Relaxed surfaces of CsCu3Ge2Co4O12 (Amm2)

Miller indices refer to the conventional cell with roughly a = 12.8 Å, b = 8.5 Å, c = 4.9 Å. A slab's termination, or an adsorbate's site, needn't be the most stable one. Unless it was free, the lattice is the bulk crystal's, which may come from another functional.

A (100) slab (8 Co, 2 Cs, 6 Cu, 4 Ge and 24 O atoms), relaxed in r2SCAN+U:
44
Lattice="4.928 0 0 0 8.5193 0 0 0 29.2015" pbc="T T F"
Cs 4.749 0 8.51
O 3.271 0 10.823
O 0.817 1.399 10.8
O 3.291 2.812 10.772
O 0.842 4.26 10.76
O 3.291 5.707 10.772
O 0.817 7.12 10.8
Ge 4.116 4.26 11.579
Ge 1.64 0 11.716
Co 1.648 2.845 11.737
Co 1.648 5.675 11.737
Co 4.106 1.427 11.778
Co 4.106 7.092 11.778
O 4.926 2.865 12.721
O 2.489 4.26 12.702
O 4.926 5.654 12.721
O 0.016 0 12.777
O 2.455 1.415 12.758
O 2.455 7.104 12.758
Cu 0.003 0 14.639
Cu 2.467 1.42 14.622
Cu 0.003 2.839 14.58
Cu 2.467 4.26 14.562
Cu 0.003 5.68 14.58
Cu 2.467 7.099 14.622
O 4.919 2.844 16.443
O 2.48 4.26 16.425
O 4.919 5.675 16.443
O 0.025 0 16.499
O 2.462 1.395 16.481
O 2.462 7.124 16.481
Co 1.642 2.833 17.424
Co 1.642 5.687 17.424
Co 4.112 1.415 17.464
Ge 4.104 4.26 17.485
Co 4.112 7.104 17.464
Ge 1.652 0 17.623
O 3.306 0 18.441
O 0.827 1.447 18.429
O 3.281 2.86 18.402
O 0.807 4.26 18.379
O 3.281 5.659 18.402
O 0.827 7.072 18.429
Cs 2.285 4.26 20.692

A (031) slab (20 Co, 5 Cs, 15 Cu, 10 Ge and 60 O atoms), relaxed in r2SCAN+U with the first 44 atoms held:
110
Lattice="8.5315 0 0 0 12.8215 0 0 0 28.6115" pbc="T T F"
O 0.019 3.816 12.308
O 2.865 3.809 12.307
O 5.709 3.816 12.304
O 0.019 9.006 12.308
O 2.865 9.012 12.307
O 5.709 9.006 12.304
Cs 4.137 6.411 13.04
Cu 1.444 0 13.129
Cu 4.287 0 13.126
Cu 7.133 0 13.126
O 1.445 1.861 13.111
O 4.303 1.861 13.136
O 7.118 1.861 13.136
O 1.445 10.96 13.111
O 4.303 10.96 13.136
O 7.118 10.96 13.136
Co 0.024 2.844 13.947
Co 2.867 2.844 13.949
Ge 5.712 2.95 13.948
Ge 5.712 9.872 13.948
Co 0.024 9.977 13.947
Co 2.867 9.977 13.949
O 1.447 3.816 14.765
O 4.288 3.816 14.769
O 7.135 3.809 14.768
O 1.447 9.006 14.765
O 4.288 9.006 14.769
O 7.135 9.012 14.768
Cs 8.406 6.411 15.501
Cu 0.025 0 15.587
Cu 2.872 0 15.586
Cu 5.713 0 15.59
O 0.042 1.861 15.597
O 2.856 1.861 15.596
O 5.714 1.861 15.571
O 0.042 10.96 15.597
O 2.856 10.96 15.596
O 5.714 10.96 15.571
Co 4.294 2.844 16.407
Co 7.137 2.844 16.409
Ge 1.451 2.95 16.409
Ge 1.451 9.872 16.409
Co 4.294 9.977 16.407
Co 7.137 9.977 16.409
Cu 4.308 0 8.243
Cu 7.083 0 8.241
O 4.31 1.858 8.21
O 7.087 1.858 8.211
O 4.31 10.963 8.21
O 7.087 10.964 8.211
Cu 1.44 0 8.315
O 1.438 1.827 8.27
O 1.438 10.995 8.27
Co 0.012 2.715 9.063
Co 2.865 2.73 9.063
Ge 5.697 2.688 9.098
Co 0.012 10.107 9.063
Co 2.865 10.092 9.063
Ge 5.697 10.134 9.098
O 1.43 3.748 9.818
O 4.313 3.754 9.775
O 7.096 3.755 9.769
O 1.43 9.074 9.818
O 4.313 9.068 9.775
O 7.096 9.067 9.769
Cu 0.028 0 10.589
Cu 2.85 0 10.585
Cs 8.246 6.411 10.583
O 5.708 1.829 10.743
O 0.016 1.86 10.692
O 2.864 1.862 10.686
O 0.016 10.961 10.692
O 2.864 10.959 10.686
O 5.708 10.992 10.743
Cu 5.707 0 10.78
Co 4.288 2.851 11.497
Co 7.127 2.851 11.501
Ge 1.444 2.973 11.505
Ge 1.444 9.849 11.505
Co 4.288 9.97 11.497
Co 7.127 9.97 11.501
O 0.017 3.822 17.215
O 2.885 3.808 17.225
O 5.715 3.856 17.162
O 0.017 8.999 17.215
O 2.885 9.013 17.225
O 5.715 8.966 17.162
Cu 1.444 0 17.934
Cu 4.33 0 17.945
Cu 7.097 0 17.963
O 1.448 1.871 18.01
O 1.448 10.95 18.01
O 4.334 1.856 18.062
O 7.102 1.868 18.082
O 4.334 10.965 18.062
O 7.102 10.953 18.082
Co 0.051 2.933 18.84
Co 2.868 2.902 18.842
Ge 5.733 3.139 18.844
Cs 3.527 6.411 18.751
Ge 5.733 9.683 18.844
Co 0.051 9.888 18.84
Co 2.868 9.92 18.842
O 1.464 3.791 19.606
O 1.464 9.031 19.606
O 4.301 3.712 19.714
O 7.154 3.773 19.697
O 7.154 9.048 19.697
O 4.301 9.11 19.714
Cs 8.369 6.411 20.435

A (001) slab (20 Co, 5 Cs, 15 Cu, 10 Ge and 60 O atoms), relaxed in r2SCAN+U with the first 44 atoms held:
110
Lattice="8.5193 0 0 0 12.8215 0 0 0 28.8923" pbc="T T F"
Co 1.421 2.844 12.472
Co 7.098 2.844 12.472
Ge 4.26 2.95 12.473
Ge 4.26 9.872 12.473
Co 1.421 9.977 12.472
Co 7.098 9.977 12.472
Cs 0 6.411 13.118
Cu 0 0 13.291
Cu 2.838 0 13.293
Cu 5.682 0 13.293
O 0 1.861 13.31
O 2.854 1.861 13.285
O 5.665 1.861 13.285
O 0 10.96 13.31
O 2.854 10.96 13.285
O 5.665 10.96 13.285
O 1.422 3.816 14.113
O 4.26 3.809 14.114
O 7.097 3.816 14.113
O 1.422 9.006 14.113
O 4.26 9.012 14.114
O 7.097 9.006 14.113
Co 2.839 2.844 14.936
Co 5.681 2.844 14.936
Ge 0 2.95 14.937
Ge 0 9.872 14.937
Co 2.839 9.977 14.936
Co 5.681 9.977 14.936
Cs 4.26 6.411 15.582
O 1.406 1.861 15.749
O 7.114 1.861 15.749
O 1.406 10.96 15.749
O 7.114 10.96 15.749
Cu 1.422 0 15.757
Cu 4.26 0 15.755
Cu 7.097 0 15.757
O 4.26 1.861 15.774
O 4.26 10.96 15.774
O 0 3.809 16.578
O 2.837 3.816 16.577
O 5.682 3.816 16.577
O 0 9.012 16.578
O 2.837 9.006 16.577
O 5.682 9.006 16.577
Cs 0 6.411 8.161
O 4.26 3.698 9.211
O 1.417 3.769 9.179
O 7.102 3.769 9.179
O 1.417 9.052 9.179
O 4.26 9.123 9.211
O 7.102 9.052 9.179
Co 2.85 2.904 10.028
Co 5.669 2.904 10.028
Ge 0 3.129 10.036
Ge 0 9.692 10.036
Co 2.85 9.917 10.028
Co 5.669 9.917 10.028
Cs 4.26 6.411 10.25
O 1.375 1.864 10.804
O 7.145 1.864 10.804
O 1.375 10.958 10.804
O 7.145 10.958 10.804
Cu 1.375 0 10.923
Cu 4.26 0 10.945
Cu 7.145 0 10.923
O 4.26 1.864 10.87
O 4.26 10.957 10.87
O 2.828 3.814 11.648
O 5.691 3.814 11.648
O 2.828 9.007 11.648
O 5.691 9.007 11.648
O 0 3.848 11.715
O 0 8.974 11.715
Co 1.419 2.852 17.386
Co 7.101 2.852 17.386
Ge 4.26 2.981 17.391
Ge 4.26 9.841 17.391
Co 1.419 9.97 17.386
Co 7.101 9.97 17.386
Cu 0 0 18.102
O 0 1.827 18.142
O 0 10.994 18.142
O 2.836 1.861 18.199
O 5.684 1.861 18.199
Cs 0 6.411 18.214
O 2.836 10.96 18.199
O 5.684 10.96 18.199
Cu 2.85 0 18.302
Cu 5.669 0 18.302
O 4.26 3.741 19.073
O 1.382 3.756 19.116
O 7.137 3.756 19.116
O 1.382 9.065 19.116
O 4.26 9.081 19.073
O 7.137 9.065 19.116
Ge 0 2.671 19.793
Co 2.839 2.727 19.824
Co 5.681 2.727 19.824
Co 2.839 10.094 19.824
Co 5.681 10.094 19.824
Ge 0 10.15 19.793
Cu 4.26 0 20.569
O 4.26 1.827 20.616
O 4.26 10.995 20.616
Cu 1.391 0 20.652
Cu 7.129 0 20.652
O 1.388 1.857 20.681
O 7.131 1.857 20.681
O 1.388 10.964 20.681
O 7.131 10.964 20.681

A (131) slab (20 Co, 5 Cs, 15 Cu, 10 Ge and 60 O atoms), relaxed in r2SCAN+U with the first 41 atoms held:
110
Lattice="8.5315 0 0 4.2617 13.0555 0 0 0 28.7436" pbc="T T F"
Cs 4.137 3.994 12.096
Co 2.867 0.32 12.316
Co 8.556 0.32 12.314
Ge 5.712 0.423 12.335
O 4.303 8.444 13.047
O 7.118 8.444 13.047
O 9.976 8.448 13.023
O 1.447 1.12 13.301
O 4.288 1.119 13.304
O 7.135 1.113 13.302
Cu 4.287 10.273 13.389
Cu 7.133 10.273 13.388
Cu 9.975 10.273 13.392
Ge 5.712 7.222 13.64
Co 2.867 7.325 13.66
Co 8.556 7.326 13.658
O 4.303 12.099 13.749
O 7.118 12.099 13.749
O 9.976 12.104 13.724
O 4.288 6.216 14.283
O 7.135 6.223 14.283
O 9.978 6.217 14.279
Cs 8.406 3.53 14.512
Co 8.556 12.912 14.73
Co 11.398 12.911 14.732
Ge 5.712 13.015 14.752
O 5.714 7.985 15.439
O 2.856 7.98 15.464
O 8.573 7.98 15.464
O 2.873 0.649 15.718
O 5.717 0.656 15.717
O 8.558 0.655 15.721
Cu 5.713 9.809 15.808
Cu 8.556 9.809 15.805
Cu 11.403 9.81 15.805
Ge 9.982 6.758 16.056
Co 4.294 6.862 16.074
Co 7.137 6.861 16.076
O 5.714 11.64 16.141
O 8.573 11.635 16.165
O 11.388 11.635 16.165
O 4.31 9.337 8.199
O 7.089 9.336 8.2
O 9.971 9.355 8.268
Cu 4.312 11.156 8.577
Cu 7.094 11.155 8.578
Cu 9.973 11.141 8.652
Co 2.865 8.322 8.88
Co 8.547 8.338 8.884
Ge 5.698 8.367 8.924
O 9.973 12.948 8.94
O 4.32 12.99 8.885
O 7.098 12.988 8.888
O 4.32 7.184 9.388
O 7.096 7.188 9.387
O 9.96 7.184 9.439
Ge 1.449 0.574 9.917
Co 4.285 0.632 9.879
Co 7.137 0.623 9.879
Cs 7.95 4.45 10.041
O 8.551 8.887 10.642
O 11.4 8.882 10.635
O 5.71 8.908 10.697
O 2.833 1.531 10.756
O 5.716 1.513 10.806
O 8.59 1.534 10.753
Cu 8.564 10.734 10.909
Cu 11.386 10.729 10.91
Cu 5.706 10.696 11.096
Ge 9.98 7.646 11.243
Co 4.291 7.761 11.25
Co 7.129 7.769 11.256
O 11.396 12.549 11.333
O 8.551 12.553 11.328
O 5.706 12.507 11.378
O 2.869 6.661 11.853
O 5.718 6.659 11.857
O 8.548 6.657 11.854
O 5.717 5.729 16.613
O 8.55 5.749 16.68
O 2.884 5.761 16.698
Co 4.3 12.437 17.159
Co 7.129 12.427 17.155
Ge 9.98 12.543 17.175
O 9.976 7.518 17.823
O 4.339 7.517 17.876
O 7.1 7.493 17.891
O 1.453 0.223 18.087
O 4.281 0.167 18.136
O 7.155 0.17 18.141
Cu 7.1 9.346 18.128
Cu 4.342 9.359 18.123
Cu 9.973 9.356 18.106
Cs 2.907 2.918 18.152
Ge 5.733 6.083 18.407
Co 8.578 6.318 18.451
Co 2.867 6.362 18.457
O 9.979 11.164 18.52
O 7.098 11.147 18.584
O 4.341 11.156 18.594
O 7.153 5.326 19.143
O 9.997 5.383 19.081
O 4.294 5.375 19.15
Co 11.387 12.019 19.546
Co 8.564 12.028 19.551
Ge 5.71 12.284 19.629
Cs 7.047 2.353 20.427
O 4.26 12.718 20.542
O 9.984 12.694 20.467
O 7.151 12.681 20.553
